Relaxed surfaces of ZrSn2 (Fddd)

Miller indices refer to the conventional cell with roughly a = 5.7 Å, b = 9.7 Å, c = 9.9 Å. A slab's termination, or an adsorbate's site, needn't be the most stable one. Unless it was free, the lattice is the bulk crystal's, which may come from another functional.

A (131) slab with N added as an adsorbate (1 N, 12 Sn and 6 Zr atoms), relaxed in RPBE with the first 9 atoms held:
19
Lattice="5.8068 0 0 -1.5069 8.9595 0 0 0 21.1975" pbc="T T F"
Sn 1.517 2.433 6.169
Sn 4.232 8.533 6.309
Zr 2.94 5.434 6.627
Sn 0.028 5.954 6.586
Sn 4.4 2.794 6.981
Zr 1.37 8.834 7.098
Sn 1.387 4.183 8.968
Zr 0.052 1.217 9.123
Sn 2.899 7.283 9.093
Zr 4.351 4.654 9.553
Sn -0.02 7.607 9.611
Sn 2.959 1.752 9.773
Sn 4.408 0.003 11.807
Sn 0.035 3.088 11.819
Zr 1.238 6.128 11.838
Zr 1.49 0.156 12.354
Sn 4.098 5.864 12.552
Sn 2.905 2.957 13.024
N 0.061 7.212 13.051

A (131) slab with N added as an adsorbate (1 N, 12 Sn and 6 Zr atoms), relaxed in RPBE with the first 9 atoms held:
19
Lattice="5.8068 0 0 -1.5069 8.9595 0 0 0 21.1975" pbc="T T F"
Sn 1.517 2.433 6.169
Sn 4.232 8.533 6.309
Zr 2.94 5.434 6.627
Sn 0.028 5.954 6.586
Sn 4.4 2.794 6.981
Zr 1.37 8.834 7.098
Sn 1.387 4.183 8.968
Zr 0.052 1.217 9.123
Sn 2.899 7.283 9.093
Zr 4.324 4.637 9.481
Sn -0.038 7.585 9.674
Sn 2.972 1.704 9.802
Sn 0.097 3.194 11.773
Zr 1.431 6.157 11.835
Sn 4.59 0.231 12.039
Zr 1.635 0.338 12.323
Sn 4.31 5.765 12.472
N 1.426 7.892 12.869
Sn 2.864 3.149 13.136

A (131) slab (12 Sn and 6 Zr atoms), relaxed in RPBE with the first 9 atoms held:
18
Lattice="5.8068 0 0 -1.5069 8.9595 0 0 0 21.1975" pbc="T T F"
Sn 1.517 2.433 6.169
Sn 4.232 8.533 6.309
Zr 2.94 5.434 6.627
Sn 0.028 5.954 6.586
Sn 4.4 2.794 6.981
Zr 1.37 8.834 7.098
Sn 1.387 4.183 8.968
Zr 0.052 1.217 9.123
Sn 2.899 7.283 9.093
Zr 4.321 4.68 9.592
Sn -0.035 7.572 9.606
Sn 2.985 1.707 9.737
Zr 1.487 6.007 11.598
Sn -0.034 3.085 11.719
Zr 1.43 0.457 12.092
Sn 2.832 8.899 12.112
Sn 4.435 6.326 12.386
Sn 2.838 3.459 12.573
